Relaxed structures from a DFT study of Ni on Si's site at the Si core of the basal 30° Shockley partial in SiC (P63mc)

They can include metastable forms and reference structures, such as a clean host or a free molecule. Learned potentials proposed many of the starting structures, and made any amorphous part.

The defect in the dipole's cell (C448NiSi447, charge -2, net moment 2 μB), relaxed in r2SCAN:
896
Lattice="19.1785 -20.1684 -0.681 18.2296 20.1684 0.7312 0 0 12.3107" pbc="T T T"
C 20.711 -0.308 0.018
Si 11.868 0.265 0.048
Si 17.147 0.311 0.037
Si 20.823 -2.195 0.142
C 15.395 -0.33 0.091
Si 27.657 0.549 0.064
C 17.272 -17.956 0.183
Si 20.833 -17.333 0.19
C 20.888 -15.442 0.245
C 20.897 -5.352 0.246
Si 19.107 -4.726 0.233
C 19.052 -2.832 0.163
C 24.437 -2.796 0.195
Si 15.492 -2.219 0.197
Si 26.223 -2.127 0.225
C 15.554 -15.433 0.28
Si 19.112 -14.81 0.256
C 19.142 -12.913 0.289
C 24.502 -12.927 0.314
Si 15.583 -12.29 0.324
Si 20.925 -12.29 0.291
C 15.593 -10.403 0.325
C 20.932 -10.398 0.303
Si 17.368 -9.773 0.302
Si 22.713 -9.761 0.324
C 17.362 -7.879 0.286
C 22.705 -7.862 0.318
Si 15.582 -7.262 0.3
Si 20.919 -7.241 0.286
C 15.562 -5.375 0.274
Si 13.782 -4.757 0.313
Si 24.476 -4.688 0.285
C 13.742 -2.863 0.278
Si 10.249 -2.319 0.337
C 13.807 -12.903 0.364
C 10.257 -10.392 0.428
C 26.288 -10.404 0.384
Si 12.036 -9.778 0.376
C 12.033 -7.893 0.357
Si 10.253 -7.288 0.418
Si 26.284 -7.207 0.393
C 10.249 -5.414 0.422
C 26.279 -5.302 0.362
Si 28.07 -9.766 0.45
C 28.066 -7.857 0.475
Si 8.479 -4.786 0.496
Si 29.891 -4.696 0.538
C 8.486 -2.907 0.535
C 31.673 -5.353 0.592
C 29.94 -2.815 0.589
Si 4.997 -2.221 0.648
Si 8.666 0.248 0.591
C 3.22 -2.845 0.662
Si 31.748 -2.179 0.679
C 5.074 -0.328 0.745
C 31.915 -0.292 0.799
Si 3.324 0.313 0.773
Si 35.42 0.322 0.828
Si 30.159 0.344 0.888
C 3.426 2.203 0.869
Si 7.049 2.788 0.935
C 8.847 2.115 0.988
C 30.22 2.247 1.011
Si 33.736 2.843 0.952
C 7.09 4.685 0.995
Si 5.302 5.338 0.962
Si 7.111 7.862 1.04
Si 10.698 5.297 1.122
Si 32.014 5.37 1.066
C 10.69 7.211 1.124
Si 28.47 2.927 1.175
C 28.495 4.82 1.159
C 26.709 7.295 1.236
Si 12.472 7.854 1.206
Si 28.488 7.896 1.174
C 12.464 9.753 1.215
Si 24.927 10.396 1.229
C 24.928 12.28 1.224
Si 12.471 12.926 1.246
C 24.985 2.262 1.327
C 12.497 4.684 1.26
C 23.176 4.757 1.329
Si 16.079 5.349 1.33
Si 21.406 5.372 1.348
Si 26.715 5.406 1.252
C 16.052 7.246 1.285
C 21.381 7.267 1.313
Si 17.829 7.876 1.306
Si 23.154 7.895 1.288
C 17.817 9.766 1.293
C 23.148 9.778 1.267
Si 14.248 10.391 1.261
Si 19.597 10.399 1.293
C 14.253 12.29 1.28
C 19.603 12.293 1.299
Si 17.826 12.916 1.307
Si 23.158 12.907 1.27
C 17.852 14.805 1.336
C 23.173 14.791 1.3
Si 16.078 15.441 1.334
Si 21.409 15.431 1.335
C 14.34 2.19 1.426
C 19.704 2.216 1.435
Si 12.525 2.786 1.355
Si 17.921 2.836 1.432
Si 23.229 2.863 1.382
C 17.864 4.726 1.362
C 16.132 17.335 1.393
Si 17.919 17.965 1.412
C 23.355 -0.286 1.535
Si 19.812 0.32 1.543
Si 25.138 0.364 1.512
C 18.006 19.86 1.488
C 18.059 -0.321 1.58
Si 14.453 0.298 1.604
C 19.932 -17.959 1.714
Si 18.164 -17.329 1.732
C 16.393 -2.846 1.735
C 21.731 -2.819 1.701
Si 18.152 -2.209 1.69
Si 23.512 -2.165 1.703
C 12.663 -0.352 1.696
C 18.216 -15.439 1.789
Si 16.444 -14.807 1.819
Si 21.792 -14.815 1.794
C 21.82 -12.916 1.828
Si 18.251 -12.291 1.833
C 18.26 -10.401 1.84
Si 20.038 -9.767 1.839
C 14.694 -7.881 1.848
C 20.03 -7.872 1.826
Si 18.248 -7.252 1.818
C 18.225 -5.364 1.783
C 23.58 -5.338 1.821
Si 16.442 -4.739 1.795
Si 21.786 -4.712 1.779
C 27.199 -2.729 1.829
Si 12.829 -2.235 1.809
C 16.472 -12.912 1.853
Si 12.922 -12.28 1.914
Si 23.606 -12.293 1.85
C 12.928 -10.398 1.907
C 23.61 -10.397 1.869
Si 14.701 -9.773 1.867
Si 25.393 -9.758 1.914
C 25.387 -7.85 1.921
Si 12.913 -7.268 1.884
Si 23.597 -7.228 1.862
C 12.894 -5.38 1.869
Si 11.114 -4.76 1.944
Si 27.185 -4.644 1.912
Si 9.364 -9.779 1.976
C 9.362 -7.899 1.962
Si 7.589 -7.279 2.022
Si 28.963 -7.218 2.032
C 7.597 -5.401 2.045
C 28.972 -5.32 2.048
C 11.067 -2.832 1.951
Si 5.838 -4.751 2.104
Si 7.664 -2.259 2.116
Si 29.052 -2.137 2.125
Si 32.575 -4.716 2.154
C 5.876 -2.857 2.161
C 32.628 -2.822 2.219
Si 2.346 -2.208 2.212
C 7.826 -0.368 2.194
Si 34.424 -2.197 2.259
C 2.421 -0.314 2.289
Si 0.666 0.32 2.31
Si 6.024 0.288 2.274
C 29.383 -0.339 2.371
C 34.525 -0.305 2.357
Si 32.756 0.329 2.385
Ni 27.65 0.464 2.392
C 6.125 2.175 2.442
Si 4.343 2.82 2.426
C 32.849 2.221 2.486
C 4.395 4.713 2.485
Si 9.781 2.727 2.619
Si 31.087 2.857 2.554
C 9.791 4.646 2.625
C 31.127 4.752 2.611
Si 8 5.31 2.558
C 8.008 7.221 2.585
C 27.595 2.413 2.693
Si 29.363 5.406 2.692
C 29.378 7.294 2.705
Si 9.792 7.851 2.653
C 9.787 9.754 2.679
Si 11.568 10.395 2.745
Si 25.865 2.907 2.831
C 25.812 4.803 2.806
Si 13.396 5.329 2.801
C 13.375 7.231 2.761
C 24.038 7.288 2.825
Si 15.154 7.867 2.812
Si 20.494 7.884 2.849
Si 25.818 7.897 2.78
C 15.143 9.759 2.807
C 20.485 9.771 2.831
C 25.815 9.777 2.76
Si 16.925 10.395 2.829
Si 22.263 10.401 2.811
C 11.568 12.299 2.77
C 16.931 12.292 2.841
C 22.267 12.291 2.811
Si 15.15 12.919 2.828
Si 20.494 12.915 2.838
C 11.607 2.135 2.897
C 22.351 2.231 2.941
C 15.191 4.714 2.87
C 20.524 4.737 2.899
Si 18.747 5.36 2.894
Si 24.054 5.398 2.851
C 18.719 7.256 2.853
C 15.176 14.809 2.858
C 20.516 14.802 2.868
Si 18.747 15.437 2.884
C 18.795 17.33 2.94
C 17.037 2.206 2.981
Si 15.241 2.824 2.954
Si 20.58 2.846 2.96
C 15.403 -0.334 3.135
C 20.697 -0.311 3.101
C 25.943 -0.273 3.052
Si 17.152 0.31 3.094
Si 22.455 0.332 3.056
C 19.048 -2.834 3.244
Si 20.817 -2.197 3.219
C 17.271 -17.956 3.261
Si 20.834 -17.333 3.265
C 20.889 -15.442 3.323
Si 19.112 -14.81 3.333
C 15.563 -5.376 3.348
C 20.895 -5.354 3.324
Si 19.106 -4.727 3.311
C 13.742 -2.867 3.334
C 24.433 -2.804 3.275
Si 15.493 -2.223 3.261
Si 26.224 -2.084 3.289
Si 11.793 0.255 3.297
C 15.554 -15.433 3.357
C 13.808 -12.903 3.442
C 19.142 -12.913 3.367
C 24.5 -12.924 3.391
Si 15.584 -12.29 3.4
Si 20.925 -12.29 3.368
C 15.593 -10.403 3.4
C 20.932 -10.398 3.38
Si 17.369 -9.773 3.379
Si 22.713 -9.762 3.402
C 12.033 -7.893 3.434
C 17.362 -7.879 3.362
C 22.705 -7.864 3.397
Si 15.583 -7.262 3.377
Si 20.919 -7.242 3.364
C 26.277 -5.305 3.44
Si 13.783 -4.759 3.386
Si 24.473 -4.688 3.361
C 10.257 -10.39 3.506
C 26.287 -10.404 3.462
Si 12.036 -9.778 3.452
Si 28.07 -9.766 3.528
Si 10.252 -7.29 3.486
Si 26.283 -7.207 3.471
C 10.248 -5.417 3.493
C 28.065 -7.858 3.553
Si 8.476 -4.792 3.584
Si 29.886 -4.692 3.622
C 8.474 -2.918 3.645
Si 10.229 -2.317 3.598
C 31.669 -5.35 3.67
C 3.22 -2.844 3.734
C 29.929 -2.807 3.689
Si 4.998 -2.221 3.717
Si 31.732 -2.174 3.762
C 5.083 -0.327 3.789
Si 3.328 0.313 3.83
Si 8.594 0.263 3.84
C 31.856 -0.285 3.92
Si 35.42 0.322 3.906
Si 30.062 0.356 3.942
C 3.428 2.202 3.944
Si 7.035 2.803 4.02
Si 33.735 2.844 4.028
Si 5.299 5.343 4.041
C 8.812 2.138 4.084
C 30.2 2.243 4.094
C 7.082 4.695 4.074
Si 32.014 5.37 4.142
Si 7.111 7.862 4.118
C 10.218 -0.507 4.16
Si 28.452 2.91 4.195
C 28.486 4.807 4.25
Si 10.7 5.298 4.197
C 10.691 7.211 4.2
C 12.503 4.688 4.331
Si 26.712 5.408 4.318
C 26.709 7.296 4.314
Si 12.473 7.854 4.284
Si 28.488 7.9 4.252
C 12.464 9.753 4.293
C 23.148 9.778 4.346
Si 14.248 10.392 4.339
Si 24.927 10.397 4.306
C 24.929 12.282 4.3
Si 12.469 12.928 4.323
Si 23.158 12.908 4.345
C 24.983 2.26 4.403
Si 12.538 2.796 4.427
C 17.863 4.725 4.441
C 23.176 4.757 4.407
Si 16.077 5.348 4.409
Si 21.405 5.372 4.425
C 16.051 7.245 4.363
C 21.381 7.267 4.391
Si 17.828 7.876 4.384
Si 23.154 7.896 4.365
C 17.817 9.766 4.371
Si 19.597 10.399 4.371
C 14.252 12.291 4.357
C 19.602 12.293 4.377
Si 17.826 12.916 4.385
C 17.852 14.805 4.414
C 23.174 14.792 4.373
Si 16.078 15.441 4.412
Si 21.409 15.431 4.41
Si 25.083 0.358 4.512
C 14.357 2.191 4.498
C 19.701 2.216 4.516
Si 17.917 2.834 4.511
Si 23.225 2.864 4.456
C 16.132 17.334 4.47
Si 17.919 17.966 4.489
C 23.327 -0.292 4.621
Si 19.8 0.319 4.623
C 18.005 19.86 4.568
C 18.039 -0.32 4.662
Si 14.538 0.297 4.666
C 19.935 -17.959 4.791
Si 18.165 -17.33 4.809
C 16.382 -2.843 4.814
C 21.725 -2.823 4.779
Si 18.144 -2.209 4.769
Si 23.501 -2.172 4.769
C 12.848 -0.367 4.753
C 18.217 -15.439 4.866
Si 16.444 -14.807 4.896
Si 21.789 -14.811 4.872
C 16.472 -12.911 4.931
C 21.818 -12.914 4.906
Si 18.251 -12.291 4.911
Si 23.606 -12.293 4.929
C 18.259 -10.401 4.917
C 23.609 -10.397 4.948
Si 14.707 -9.778 4.944
Si 20.038 -9.767 4.916
C 14.706 -7.893 4.925
C 20.029 -7.872 4.904
Si 18.246 -7.252 4.896
Si 23.597 -7.229 4.94
C 12.928 -5.419 4.946
C 18.221 -5.364 4.861
C 23.578 -5.341 4.9
Si 16.437 -4.738 4.873
Si 21.783 -4.715 4.857
C 27.191 -2.735 4.906
Si 12.874 -2.262 4.883
Si 12.924 -12.278 4.991
C 12.929 -10.396 4.984
Si 25.393 -9.758 4.992
C 9.364 -7.891 5.041
C 25.387 -7.85 4.999
Si 12.93 -7.288 4.962
Si 11.154 -4.839 5.019
Si 27.183 -4.65 4.984
C 11.167 -3.009 5.021
Si 9.366 -9.775 5.054
Si 7.588 -7.28 5.102
Si 28.962 -7.221 5.11
C 7.59 -5.406 5.125
C 28.969 -5.325 5.127
Si 5.828 -4.757 5.182
Si 32.578 -4.717 5.229
C 5.843 -2.87 5.241
Si 7.601 -2.251 5.198
Si 29.013 -2.141 5.209
C 32.635 -2.825 5.292
Si 2.353 -2.208 5.289
Si 34.428 -2.197 5.334
C 7.615 -0.358 5.294
C 2.439 -0.313 5.365
C 34.528 -0.305 5.431
Si 0.674 0.319 5.386
Si 5.928 0.304 5.365
C 29.156 -0.261 5.493
Si 32.766 0.333 5.452
C 6.101 2.188 5.522
Si 4.333 2.832 5.505
C 32.847 2.223 5.563
Si 31.086 2.859 5.622
C 4.389 4.721 5.563
Si 8.002 5.311 5.635
Si 9.8 2.741 5.686
C 9.797 4.653 5.702
C 31.127 4.752 5.687
C 8.008 7.222 5.663
Si 9.793 7.85 5.731
C 27.587 2.372 5.776
Si 29.369 5.416 5.76
C 13.374 7.229 5.84
C 29.379 7.299 5.781
C 9.787 9.754 5.757
C 25.816 9.779 5.838
Si 11.568 10.395 5.822
C 11.568 12.3 5.848
C 10.244 -0.516 5.9
Si 25.834 2.92 5.9
C 25.82 4.797 5.883
Si 13.394 5.326 5.882
Si 24.053 5.397 5.927
C 18.72 7.256 5.93
C 24.041 7.285 5.902
Si 15.154 7.866 5.89
Si 20.495 7.884 5.927
Si 25.82 7.9 5.856
C 15.143 9.759 5.884
C 20.485 9.771 5.909
Si 16.925 10.395 5.907
Si 22.263 10.402 5.889
C 16.931 12.291 5.919
C 22.268 12.292 5.889
Si 15.15 12.918 5.906
Si 20.495 12.915 5.916
C 15.177 14.808 5.935
C 20.518 14.803 5.945
C 11.638 2.154 5.957
C 22.353 2.231 6.021
Si 15.237 2.823 6.034
Si 20.58 2.846 6.039
C 15.189 4.713 5.951
C 20.525 4.737 5.977
Si 18.747 5.36 5.972
Si 18.748 15.438 5.962
C 18.798 17.331 6.018
C 25.932 -0.286 6.07
Si 22.447 0.333 6.134
Si 27.579 0.55 6.12
C 17.034 2.206 6.064
C 15.395 -0.33 6.247
C 20.695 -0.311 6.183
Si 11.869 0.265 6.204
Si 17.148 0.311 6.194
C 17.27 -17.956 6.338
Si 20.834 -17.332 6.344
C 19.047 -2.834 6.32
C 24.425 -2.803 6.35
Si 20.816 -2.198 6.297
C 15.554 -15.433 6.435
C 20.888 -15.441 6.4
Si 19.112 -14.81 6.41
C 19.142 -12.913 6.445
Si 20.925 -12.29 6.446
C 17.362 -7.879 6.441
Si 20.918 -7.243 6.442
C 15.562 -5.375 6.43
C 20.894 -5.354 6.403
Si 19.105 -4.728 6.389
Si 24.471 -4.694 6.438
C 13.742 -2.863 6.433
Si 15.492 -2.219 6.352
Si 26.205 -2.132 6.357
C 13.808 -12.903 6.519
C 24.502 -12.927 6.469
Si 15.584 -12.29 6.479
C 15.593 -10.403 6.48
C 20.932 -10.398 6.458
C 26.287 -10.404 6.54
Si 12.036 -9.777 6.531
Si 17.369 -9.772 6.458
Si 22.713 -9.762 6.48
C 12.033 -7.893 6.512
C 22.704 -7.863 6.476
Si 15.582 -7.262 6.455
Si 26.283 -7.208 6.549
C 26.277 -5.302 6.518
Si 13.782 -4.757 6.469
Si 10.25 -2.319 6.493
C 10.257 -10.391 6.584
Si 28.07 -9.766 6.606
C 28.065 -7.857 6.631
Si 10.253 -7.288 6.573
C 10.249 -5.414 6.577
C 31.671 -5.35 6.747
Si 8.479 -4.786 6.651
Si 29.89 -4.693 6.693
C 8.486 -2.907 6.69
Si 8.666 0.248 6.746
C 3.22 -2.845 6.817
C 29.938 -2.8 6.75
Si 4.997 -2.221 6.803
Si 31.749 -2.187 6.833
C 5.074 -0.328 6.9
Si 3.325 0.313 6.927
C 31.881 -0.295 6.976
Si 30.136 0.344 7.038
Si 35.419 0.322 6.981
C 3.426 2.203 7.024
C 8.848 2.115 7.143
Si 7.05 2.788 7.091
Si 33.735 2.844 7.105
C 7.09 4.685 7.15
Si 5.302 5.338 7.118
C 30.202 2.243 7.169
Si 32.014 5.37 7.219
Si 7.111 7.862 7.196
Si 28.476 2.965 7.29
C 28.491 4.826 7.319
Si 10.698 5.297 7.278
C 10.69 7.211 7.28
Si 28.489 7.899 7.33
C 12.497 4.684 7.415
Si 26.711 5.413 7.399
C 16.052 7.246 7.441
C 26.709 7.296 7.391
Si 12.472 7.854 7.362
Si 23.156 7.893 7.443
C 12.464 9.753 7.371
C 17.817 9.766 7.448
C 23.149 9.776 7.423
Si 14.248 10.392 7.416
Si 19.597 10.399 7.449
Si 24.927 10.396 7.385
C 14.252 12.291 7.435
C 24.928 12.28 7.379
Si 12.47 12.927 7.4
Si 23.158 12.907 7.425
C 24.996 2.252 7.483
Si 12.524 2.786 7.511
Si 23.226 2.861 7.537
C 17.864 4.726 7.519
C 23.182 4.753 7.485
Si 16.078 5.349 7.486
Si 21.407 5.37 7.504
C 21.384 7.265 7.468
Si 17.829 7.876 7.462
C 19.603 12.293 7.454
Si 17.826 12.916 7.462
C 17.852 14.805 7.491
C 23.174 14.791 7.455
Si 16.078 15.441 7.489
Si 21.409 15.431 7.49
C 16.132 17.334 7.547
Si 25.077 0.351 7.613
C 14.34 2.19 7.581
C 19.704 2.216 7.594
Si 17.92 2.836 7.589
Si 17.92 17.965 7.566
C 18.005 19.86 7.643
C 18.057 -0.321 7.74
C 23.34 -0.297 7.701
Si 19.807 0.32 7.705
Si 18.151 -2.209 7.848
Si 14.453 0.298 7.76
C 19.933 -17.958 7.868
Si 18.166 -17.328 7.885
C 18.217 -15.438 7.943
Si 21.792 -14.815 7.949
C 18.224 -5.364 7.94
Si 21.782 -4.715 7.935
C 16.392 -2.846 7.892
C 21.727 -2.822 7.858
Si 23.503 -2.179 7.854
C 12.662 -0.352 7.852
Si 16.445 -14.806 7.974
C 16.473 -12.911 8.008
C 21.82 -12.916 7.983
Si 18.252 -12.29 7.989
Si 23.606 -12.293 8.006
C 18.26 -10.401 7.995
C 23.61 -10.397 8.025
Si 14.702 -9.773 8.022
Si 20.038 -9.767 7.994
C 14.694 -7.881 8.003
C 20.03 -7.872 7.983
Si 12.913 -7.268 8.04
Si 18.248 -7.252 7.974
Si 23.597 -7.228 8.019
C 12.894 -5.38 8.024
C 23.579 -5.336 7.98
Si 16.442 -4.739 7.951
C 27.205 -2.722 7.979
Si 12.829 -2.235 7.965
Si 12.923 -12.28 8.069
C 12.928 -10.398 8.062
Si 9.364 -9.778 8.131
Si 25.393 -9.758 8.07
C 9.362 -7.899 8.118
C 25.386 -7.849 8.077
Si 11.114 -4.76 8.1
Si 27.188 -4.649 8.062
C 11.067 -2.832 8.107
Si 7.589 -7.278 8.178
Si 28.963 -7.22 8.187
C 7.597 -5.401 8.2
C 28.974 -5.319 8.203
Si 5.838 -4.751 8.259
Si 32.578 -4.719 8.309
C 5.876 -2.856 8.316
Si 7.664 -2.259 8.271
Si 29.052 -2.155 8.292
C 7.827 -0.368 8.349
C 32.633 -2.825 8.372
Si 2.346 -2.208 8.367
Si 34.429 -2.199 8.413
C 2.422 -0.314 8.443
Si 6.025 0.288 8.43
C 34.526 -0.305 8.508
Si 0.668 0.32 8.463
Si 32.762 0.331 8.54
Si 27.64 0.547 8.495
C 29.283 -0.293 8.59
C 6.126 2.175 8.597
C 32.847 2.221 8.64
Si 4.343 2.82 8.581
C 4.395 4.713 8.64
Si 31.09 2.858 8.712
Si 8 5.31 8.714
C 8.008 7.221 8.74
Si 9.781 2.727 8.774
C 9.791 4.646 8.781
C 31.127 4.751 8.765
Si 9.792 7.851 8.808
C 9.787 9.754 8.834
C 27.624 2.366 8.86
Si 29.369 5.41 8.851
C 13.375 7.231 8.916
C 29.378 7.293 8.861
Si 25.821 7.897 8.937
C 25.815 9.776 8.916
Si 11.568 10.395 8.9
C 11.568 12.3 8.925
Si 25.857 2.912 8.991
C 15.19 4.714 9.025
C 25.829 4.79 8.96
Si 13.396 5.329 8.956
Si 18.748 5.36 9.05
Si 24.058 5.392 9.007
C 18.721 7.255 9.008
C 24.044 7.281 8.98
Si 15.154 7.867 8.967
Si 20.496 7.883 9.005
C 15.143 9.759 8.962
C 20.485 9.77 8.986
Si 16.925 10.395 8.984
Si 22.263 10.401 8.967
C 16.931 12.291 8.996
C 22.267 12.29 8.967
Si 15.151 12.918 8.983
Si 20.495 12.915 8.994
C 15.177 14.808 9.013
C 20.516 14.801 9.023
Si 18.747 15.437 9.039
C 11.607 2.135 9.053
C 17.036 2.206 9.137
C 22.358 2.23 9.099
Si 15.24 2.824 9.109
Si 20.581 2.846 9.118
C 20.527 4.736 9.055
C 18.796 17.33 9.095
C 26.063 -0.245 9.166
Si 22.46 0.335 9.224
C 15.402 -0.334 9.292
C 20.705 -0.31 9.263
Si 17.15 0.31 9.252
C 17.274 -17.955 9.414
Si 20.835 -17.333 9.42
C 19.05 -2.833 9.4
C 24.448 -2.787 9.425
Si 15.492 -2.222 9.417
Si 20.819 -2.196 9.378
Si 26.241 -2.113 9.45
C 15.556 -15.431 9.511
C 20.889 -15.442 9.478
Si 19.112 -14.81 9.488
C 19.142 -12.913 9.522
C 24.5 -12.924 9.547
Si 20.925 -12.29 9.524
C 20.932 -10.398 9.536
Si 17.369 -9.772 9.535
C 17.362 -7.879 9.518
Si 15.583 -7.262 9.533
Si 20.918 -7.242 9.52
C 15.562 -5.376 9.504
C 20.895 -5.353 9.482
Si 13.783 -4.759 9.541
Si 19.106 -4.727 9.468
Si 24.48 -4.685 9.516
C 13.742 -2.867 9.49
Si 11.792 0.255 9.452
C 13.809 -12.902 9.595
Si 15.585 -12.29 9.555
C 15.593 -10.403 9.555
C 26.288 -10.404 9.617
Si 12.036 -9.778 9.608
Si 22.714 -9.762 9.558
C 12.033 -7.893 9.59
C 22.705 -7.863 9.553
Si 10.252 -7.29 9.642
Si 26.284 -7.207 9.625
C 10.248 -5.417 9.648
C 26.282 -5.3 9.593
C 10.256 -10.39 9.661
Si 28.07 -9.766 9.683
C 28.066 -7.857 9.707
Si 8.476 -4.792 9.74
C 31.672 -5.352 9.825
Si 29.891 -4.696 9.777
C 8.474 -2.917 9.801
C 29.938 -2.805 9.839
Si 10.229 -2.317 9.753
C 3.22 -2.844 9.889
Si 4.998 -2.221 9.872
Si 31.748 -2.183 9.92
C 5.083 -0.327 9.944
Si 3.328 0.313 9.985
Si 8.594 0.263 9.995
C 31.873 -0.293 10.069
Si 35.428 0.323 10.057
Si 30.109 0.351 10.143
C 3.428 2.202 10.099
C 8.812 2.138 10.24
Si 7.035 2.803 10.176
Si 33.739 2.847 10.183
C 7.082 4.695 10.229
Si 5.299 5.343 10.196
C 10.218 -0.507 10.315
C 30.211 2.241 10.255
Si 32.017 5.372 10.298
Si 7.111 7.862 10.274
Si 28.473 2.912 10.394
C 28.488 4.796 10.403
Si 10.7 5.298 10.352
C 10.691 7.211 10.356
Si 12.473 7.854 10.439
Si 28.489 7.9 10.408
C 12.464 9.753 10.448
C 12.503 4.688 10.486
Si 26.715 5.405 10.483
C 16.051 7.245 10.518
C 21.384 7.265 10.546
C 26.711 7.292 10.469
Si 17.828 7.875 10.539
Si 23.157 7.893 10.521
C 17.817 9.765 10.526
C 23.149 9.776 10.5
Si 14.248 10.391 10.494
Si 19.597 10.399 10.526
Si 24.928 10.396 10.462
C 14.253 12.29 10.513
C 19.603 12.292 10.532
C 24.929 12.281 10.456
Si 12.47 12.926 10.479
Si 17.826 12.916 10.54
Si 23.158 12.908 10.5
C 23.174 14.792 10.528
C 25.005 2.262 10.56
Si 12.537 2.796 10.582
Si 23.233 2.861 10.616
C 17.863 4.725 10.596
C 23.184 4.754 10.562
Si 16.077 5.348 10.564
Si 21.409 5.37 10.582
C 17.852 14.805 10.569
Si 16.079 15.44 10.567
Si 21.409 15.431 10.565
C 16.134 17.333 10.624
Si 17.921 17.965 10.644
Si 25.152 0.373 10.695
C 14.356 2.191 10.653
C 19.702 2.216 10.67
Si 17.917 2.834 10.667
C 18.01 19.859 10.72
C 18.041 -0.319 10.817
C 23.385 -0.285 10.766
Si 14.537 0.297 10.822
Si 19.803 0.32 10.782
C 19.935 -17.96 10.946
C 21.737 -2.816 10.933
Si 18.146 -2.208 10.925
Si 23.518 -2.169 10.933
C 12.847 -0.367 10.908
Si 18.166 -17.33 10.964
C 18.217 -15.439 11.021
Si 21.788 -14.811 11.028
C 18.222 -5.363 11.017
Si 16.437 -4.737 11.029
Si 21.787 -4.711 11.012
C 16.382 -2.842 10.97
Si 12.874 -2.262 11.038
Si 16.444 -14.807 11.053
C 16.472 -12.911 11.086
C 21.818 -12.914 11.061
Si 12.923 -12.279 11.146
Si 18.251 -12.291 11.067
Si 23.606 -12.293 11.084
C 12.929 -10.397 11.139
C 18.26 -10.401 11.073
C 23.61 -10.397 11.103
Si 14.706 -9.779 11.1
Si 20.038 -9.767 11.072
Si 25.393 -9.757 11.147
C 14.705 -7.894 11.081
C 20.029 -7.871 11.06
Si 12.93 -7.288 11.117
Si 18.246 -7.252 11.052
Si 23.598 -7.226 11.095
C 12.927 -5.419 11.101
C 23.583 -5.334 11.054
Si 27.188 -4.651 11.143
C 27.199 -2.73 11.063
Si 9.366 -9.775 11.21
C 9.364 -7.892 11.196
C 25.387 -7.848 11.154
Si 11.154 -4.839 11.174
C 11.167 -3.009 11.176
Si 7.588 -7.28 11.257
Si 28.963 -7.223 11.265
C 7.59 -5.406 11.28
C 28.971 -5.326 11.28
Si 5.828 -4.757 11.338
Si 32.58 -4.72 11.387
C 5.843 -2.87 11.396
C 32.639 -2.829 11.449
Si 7.601 -2.251 11.353
Si 2.353 -2.208 11.445
Si 29.03 -2.141 11.373
C 7.614 -0.358 11.449
Si 34.432 -2.198 11.489
C 2.44 -0.313 11.52
Si 0.675 0.318 11.542
Si 5.928 0.303 11.521
C 29.191 -0.267 11.641
C 34.544 -0.305 11.578
Si 32.788 0.333 11.605
C 6.101 2.188 11.677
C 32.857 2.225 11.714
Si 4.332 2.832 11.661
C 4.388 4.721 11.718
Si 9.8 2.741 11.842
Si 31.098 2.863 11.792
C 31.131 4.755 11.84
Si 8.002 5.311 11.791
C 8.008 7.222 11.818
C 27.599 2.356 11.942
C 9.797 4.653 11.857
Si 29.37 5.411 11.925
C 29.38 7.296 11.933
Si 9.793 7.85 11.886
C 9.787 9.754 11.912
C 25.825 4.793 12.041
Si 13.394 5.326 12.037
C 13.374 7.229 11.995
Si 15.154 7.866 12.045
Si 25.821 7.897 12.015
C 15.143 9.758 12.039
C 25.816 9.778 11.993
Si 11.569 10.394 11.978
Si 22.263 10.402 12.044
C 11.569 12.299 12.003
C 22.268 12.292 12.044
C 10.244 -0.516 12.055
C 11.637 2.154 12.112
Si 25.848 2.915 12.079
C 15.189 4.713 12.106
C 20.527 4.737 12.131
Si 18.748 5.36 12.126
Si 24.057 5.394 12.088
C 18.72 7.256 12.085
C 24.043 7.284 12.059
Si 20.495 7.883 12.082
C 20.485 9.771 12.064
Si 16.925 10.395 12.062
C 16.931 12.291 12.074
Si 15.151 12.917 12.061
Si 20.495 12.915 12.071
C 15.179 14.806 12.091
C 20.518 14.803 12.101
Si 18.748 15.438 12.117
C 17.034 2.207 12.218
C 22.357 2.232 12.172
Si 15.237 2.823 12.189
Si 20.583 2.845 12.193
C 18.798 17.331 12.173
C 25.998 -0.274 12.258
Si 22.474 0.336 12.292
